Relaxed structures: Ca3Pt2Rh2Ge4

In Ca3Pt2Rh2Ge4, one Ge atom in 12 (3-fold site) was replaced by Si, In or Sn. All runs used one cell of 33 atoms, in which the atoms and the lattice relaxed.

Ca3Pt2Rh2Ge4 (C2/m), relaxed in r2SCAN:
{"group": "C2/m", "cell": {"a": 5.912, "b": 24.806, "c": 4.174, "beta": 134.86}, "sites": [["Ca", "2a", 0, 0, 0], ["Ca", "4h", 0, 0.3544, 0.5], ["Ge", "4g", 0, 0.451, 0], ["Ge", "4h", 0, 0.1983, 0.5], ["Pt", "4h", 0, 0.0992, 0.5], ["Rh", "4g", 0, 0.2493, 0]]}

Ca3Pt2Rh2Ge4 (C2/m), relaxed in PBEsol:
{"group": "C2/m", "cell": {"a": 5.857, "b": 24.794, "c": 4.093, "beta": 134.31}, "sites": [["Ca", "2a", 0, 0, 0], ["Ca", "4h", 0, 0.3539, 0.5], ["Ge", "4g", 0, 0.4508, 0], ["Ge", "4h", 0, 0.1976, 0.5], ["Pt", "4h", 0, 0.0987, 0.5], ["Rh", "4g", 0, 0.2499, 0]]}

Ca3Pt2Rh2Ge4 (C2/m), relaxed in HSE06:
{"group": "C2/m", "cell": {"a": 5.927, "b": 24.734, "c": 4.192, "beta": 134.98}, "sites": [["Ca", "2a", 0, 0, 0], ["Ca", "4h", 0, 0.1461, 0.5], ["Ge", "4g", 0, 0.451, 0], ["Ge", "4h", 0, 0.3008, 0.5], ["Pt", "4h", 0, 0.4003, 0.5], ["Rh", "4g", 0, 0.2492, 0]]}

Si substituting for Ge (3-fold site) in Ca3Pt2Rh2Ge4 (C2/m), 1 in 12, relaxed in r2SCAN:
33
Lattice="-4.1844 4.1719 0 -8.3734 -4.1764 0 2.0922 -2.086 12.3744" pbc="T T T"
Ge -2.092 2.086 1.142
Ge -6.269 -2.103 1.211
Ge -6.289 2.099 1.211
Pt -6.279 -0.002 2.443
Pt -10.461 -0.028 2.457
Pt -2.097 0.024 2.457
Ca -8.373 -2.094 3.59
Ca -4.187 -2.088 3.605
Ca -4.185 2.089 3.59
Ge -6.28 -4.175 4.913
Ge -6.279 -0.002 4.904
Ge -2.093 -0.002 4.913
Rh -6.282 -2.087 6.213
Rh -2.092 -2.09 6.213
Rh -8.37 -0.005 6.171
Rh -4.188 0.001 6.171
Rh 0 0 6.173
Rh -2.092 2.086 6.216
Ge -8.372 -2.092 7.48
Ge -4.187 -2.088 7.469
Ge -4.185 2.087 7.48
Ca -6.271 -4.176 8.771
Ca -6.279 -0.002 8.773
Ca -2.102 0 8.771
Pt -4.187 -2.088 9.927
Pt -8.368 -2.167 9.96
Pt -0.005 -2.009 9.96
Si 0 0 11.149
Ge -4.181 -4.198 11.151
Ge -4.192 0.022 11.151
Ca -6.27 -2.1 12.368
Ca -2.103 -2.076 12.368
Ca -2.092 2.086 12.371

Si substituting for Ge (3-fold site) in Ca3Pt2Rh2Ge4 (C2/m), 1 in 12, relaxed in PBEsol:
33
Lattice="-4.1104 4.1703 0 -8.2232 -4.1726 0 2.0552 -2.0851 12.3649" pbc="T T T"
Ge -2.055 2.085 1.146
Ge -6.15 -2.099 1.212
Ge -6.183 2.096 1.212
Pt -10.274 -0.024 2.442
Pt -6.167 -0.001 2.434
Pt -2.06 0.021 2.442
Ca -8.224 -2.091 3.597
Ca -4.112 -2.086 3.616
Ca -4.11 2.089 3.597
Ge -6.167 -4.172 4.892
Ge -6.167 -0.001 4.886
Ge -2.056 0 4.892
Rh -6.17 -2.086 6.195
Rh -2.053 -2.087 6.195
Rh -8.221 -0.005 6.18
Rh -4.113 0.002 6.18
Rh 0 0 6.181
Rh -2.055 2.085 6.198
Ge -8.223 -2.09 7.493
Ge -4.112 -2.086 7.479
Ge -4.11 2.087 7.493
Ca -6.161 -4.173 8.757
Ca -6.167 -0.001 8.754
Ca -2.062 0 8.757
Pt -4.112 -2.086 9.928
Pt -8.217 -2.159 9.962
Pt -0.006 -2.014 9.962
Ge -4.107 -4.192 11.14
Ge -4.116 0.019 11.14
Si 0 0 11.136
Ca -6.159 -2.1 12.357
Ca -2.064 -2.072 12.357
Ca -2.055 2.085 12.362

Si substituting for Ge (3-fold site) in Ca3Pt2Rh2Ge4 (C2/m), 1 in 12, relaxed in HSE06:
33
Lattice="-4.2021 4.1699 0 -8.4093 -4.1748 0 2.1011 -2.085 12.3476" pbc="T T T"
Ge -2.101 2.085 1.137
Ge -6.297 -2.109 1.212
Ge -6.315 2.104 1.212
Pt -6.306 -0.002 2.445
Pt -10.504 -0.037 2.467
Pt -2.108 0.032 2.467
Ca -8.404 -2.095 3.597
Ca -4.205 -2.087 3.608
Ca -4.207 2.09 3.597
Ge -6.307 -4.17 4.925
Ge -6.306 -0.002 4.909
Ge -2.103 -0.004 4.925
Rh -6.307 -2.084 6.205
Rh -2.102 -2.091 6.205
Rh -8.404 -0.003 6.153
Rh -4.207 -0.002 6.153
Rh 0 0 6.158
Rh -2.101 2.085 6.203
Ge -8.408 -2.088 7.441
Ge -4.205 -2.087 7.439
Ge -4.203 2.083 7.441
Ca -6.294 -4.176 8.741
Ca -6.306 -0.002 8.742
Ca -2.115 0.002 8.741
Pt -8.404 -2.175 9.921
Pt -4.205 -2.087 9.899
Pt -0.006 -2 9.921
Ge -4.197 -4.202 11.122
Ge -4.213 0.027 11.122
Si 0 0 11.129
Ca -6.296 -2.103 12.34
Ca -2.114 -2.072 12.34
Ca -2.101 2.085 12.34

In substituting for Ge (3-fold site) in Ca3Pt2Rh2Ge4 (C2/m), 1 in 12, relaxed in r2SCAN:
33
Lattice="-4.1287 4.2275 0 -8.2628 -4.2326 0 2.0644 -2.1138 12.5615" pbc="T T T"
Ca -4.135 -0.058 0.038
Ca -8.257 0.053 0.038
Ca 0 0 0.16
Ge -6.13 -2.099 1.263
Ge -6.262 2.094 1.263
Ge -2.064 2.114 1.396
Pt -2.079 -0.051 2.517
Pt -10.312 0.046 2.517
Pt -6.196 -0.003 2.505
Ca -8.248 -2.123 3.677
Ca -4.131 -2.116 3.686
Ca -4.143 2.118 3.677
Ge -6.185 -4.232 4.976
Ge -6.196 -0.003 4.972
Ge -2.078 -0.001 4.976
Rh 0 0 6.242
Rh -6.188 -2.116 6.268
Rh -2.075 -2.117 6.268
Rh -8.254 -0.002 6.268
Rh -4.137 -0.003 6.268
Rh -2.064 2.114 6.26
Ge -8.26 -2.124 7.536
Ge -4.132 2.119 7.536
Ge -4.131 -2.116 7.574
Ca -6.203 -4.207 8.796
Ca -2.06 -0.026 8.796
Ca -6.196 -0.003 8.93
Pt 0.037 -2.262 9.981
Pt -8.3 -1.971 9.981
Pt -4.131 -2.116 10.058
Ge -4.286 -4.202 11.348
Ge -3.976 -0.031 11.348
In 0 0 11.306

In substituting for Ge (3-fold site) in Ca3Pt2Rh2Ge4 (C2/m), 1 in 12, relaxed in PBEsol:
33
Lattice="-4.0492 4.2221 0 -8.0998 -4.2235 0 2.0246 -2.1111 12.5643" pbc="T T T"
Ca -4.048 -0.067 0.033
Ca -8.101 0.066 0.033
Ca 0 0 0.149
Ge -6.024 -2.094 1.263
Ge -6.125 2.093 1.263
Ge -2.025 2.111 1.39
Pt -10.1 0.042 2.506
Pt -6.074 -0.001 2.499
Pt -2.049 -0.044 2.506
Ca -8.086 -2.121 3.691
Ca -4.05 -2.112 3.692
Ca -4.063 2.12 3.691
Ge -6.061 -4.22 4.959
Ge -6.074 -0.001 4.957
Ge -2.039 -0.003 4.959
Rh -2.025 2.111 6.242
Rh -6.065 -2.11 6.259
Rh -2.034 -2.114 6.259
Rh -8.092 0.003 6.286
Rh -4.056 -0.004 6.286
Rh 0 0 6.259
Ge -8.1 -2.115 7.556
Ge -4.05 -2.112 7.6
Ge -4.049 2.113 7.556
Ca -6.088 -4.194 8.789
Ca -2.012 -0.03 8.789
Ca -6.074 -0.001 8.933
Pt 0.065 -2.257 9.991
Pt -8.165 -1.967 9.991
Pt -4.05 -2.112 10.076
Ge -4.227 -4.192 11.348
Ge -3.873 -0.031 11.348
In 0 0 11.307

In substituting for Ge (3-fold site) in Ca3Pt2Rh2Ge4 (C2/m), 1 in 12, relaxed in HSE06:
33
Lattice="-4.1517 4.2289 0 -8.3087 -4.2338 0 2.0759 -2.1144 12.5214" pbc="T T T"
Ca -4.159 -0.053 0.036
Ca -8.301 0.048 0.036
Ca 0 0 0.173
Ge -6.15 -2.097 1.259
Ge -6.311 2.092 1.259
Ge -2.076 2.114 1.411
Pt -2.096 -0.06 2.521
Pt -6.23 -0.002 2.512
Pt -10.364 0.055 2.521
Ca -8.292 -2.125 3.679
Ca -4.154 -2.117 3.695
Ca -4.169 2.12 3.679
Ge -6.219 -4.238 4.98
Ge -6.23 -0.002 4.979
Ge -2.09 0.004 4.98
Rh -6.223 -2.119 6.248
Rh -2.085 -2.115 6.248
Rh -8.301 -0.005 6.244
Rh -4.16 0 6.244
Rh 0 0 6.214
Rh -2.076 2.114 6.248
Ge -8.304 -2.127 7.491
Ge -4.154 -2.117 7.523
Ge -4.156 2.122 7.491
Ca -6.238 -4.206 8.75
Ca -2.071 -0.028 8.75
Ca -6.23 -0.002 8.882
Pt 0.039 -2.266 9.935
Pt -8.347 -1.968 9.935
Pt -4.154 -2.117 10.008
Ge -4.308 -4.203 11.31
Ge -4.001 -0.031 11.31
In 0 0 11.268

Sn substituting for Ge (3-fold site) in Ca3Pt2Rh2Ge4 (C2/m), 1 in 12, relaxed in r2SCAN:
33
Lattice="-4.1749 4.2139 0 -8.3537 -4.2175 0 2.0875 -2.1069 12.4946" pbc="T T T"
Ca -8.346 0.045 0.046
Ca -4.183 -0.049 0.046
Ca 0 0 0.099
Ge -6.265 -2.091 1.242
Ge -6.263 2.087 1.242
Ge -2.087 2.107 1.362
Pt -10.444 0.037 2.5
Pt -6.264 -0.002 2.498
Pt -2.085 -0.04 2.5
Ca -4.177 -2.109 3.641
Ca -8.345 -2.105 3.662
Ca -4.184 2.102 3.662
Ge -6.261 -4.216 4.957
Ge -6.264 -0.002 4.955
Ge -2.093 -0.001 4.957
Rh -6.259 -2.109 6.246
Rh -2.095 -2.109 6.246
Rh -8.349 0.001 6.221
Rh -4.179 -0.005 6.221
Rh 0 0 6.213
Rh -2.087 2.107 6.242
Ge -8.35 -2.11 7.5
Ge -4.177 -2.109 7.525
Ge -4.178 2.107 7.5
Ca -6.255 -4.203 8.779
Ca -2.099 -0.014 8.779
Ca -6.264 -0.002 8.859
Pt 0.013 -2.244 9.942
Pt -8.366 -1.973 9.942
Pt -4.177 -2.109 9.997
Sn 0 0 11.248
Ge -4.239 -4.179 11.295
Ge -4.114 -0.039 11.295

Sn substituting for Ge (3-fold site) in Ca3Pt2Rh2Ge4 (C2/m), 1 in 12, relaxed in PBEsol:
33
Lattice="-4.0675 4.2248 0 -8.1392 -4.2289 0 2.0337 -2.1124 12.5097" pbc="T T T"
Ca -4.07 -0.061 0.039
Ca -8.137 0.057 0.039
Ca 0 0 0.112
Ge -6.101 -2.099 1.255
Ge -6.106 2.095 1.255
Ge -2.034 2.112 1.371
Pt -10.169 0.032 2.489
Pt -6.103 -0.002 2.481
Pt -2.037 -0.037 2.489
Ca -8.128 -2.115 3.681
Ca -4.07 -2.114 3.658
Ca -4.079 2.111 3.681
Ge -6.098 -4.225 4.942
Ge -6.103 -0.002 4.935
Ge -2.042 -0.004 4.942
Rh -6.096 -2.112 6.234
Rh -2.043 -2.117 6.234
Rh 0 0 6.243
Rh -2.034 2.112 6.226
Rh -8.133 0.002 6.251
Rh -4.074 -0.007 6.251
Ge -8.136 -2.113 7.53
Ge -4.071 2.109 7.53
Ge -4.07 -2.114 7.561
Ca -6.101 -4.213 8.766
Ca -2.038 -0.016 8.766
Ca -6.103 -0.002 8.873
Pt 0.022 -2.242 9.968
Pt -4.07 -2.114 10.028
Pt -8.162 -1.987 9.968
Ge -4.191 -4.193 11.294
Ge -3.949 -0.036 11.294
Sn 0 0 11.258

Sn substituting for Ge (3-fold site) in Ca3Pt2Rh2Ge4 (C2/m), 1 in 12, relaxed in HSE06:
33
Lattice="-4.2026 4.2038 0 -8.4097 -4.2079 0 2.1013 -2.1019 12.4671" pbc="T T T"
Ca -8.406 0.046 0.049
Ca -4.206 -0.05 0.049
Ca 0 0 0.094
Ge -6.311 -2.08 1.235
Ge -6.302 2.076 1.235
Ge -2.101 2.102 1.359
Pt -10.514 0.043 2.506
Pt -6.306 -0.002 2.518
Pt -2.098 -0.047 2.506
Ca -4.205 -2.104 3.645
Ca -8.404 -2.099 3.662
Ca -4.208 2.095 3.662
Ge -6.304 -4.21 4.963
Ge -6.306 -0.002 4.973
Ge -2.106 0.002 4.963
Rh -6.303 -2.107 6.237
Rh -2.107 -2.101 6.237
Rh -8.408 -0.002 6.203
Rh -4.205 -0.002 6.203
Rh 0 0 6.191
Rh -2.101 2.102 6.238
Ge -8.407 -2.108 7.467
Ge -4.205 -2.104 7.481
Ge -4.205 2.104 7.467
Ca -6.302 -4.191 8.752
Ca -6.306 -0.002 8.823
Ca -2.108 -0.017 8.752
Pt 0.017 -2.247 9.909
Pt -8.427 -1.961 9.909
Pt -4.205 -2.104 9.953
Sn 0 0 11.219
Ge -4.258 -4.162 11.275
Ge -4.152 -0.045 11.275
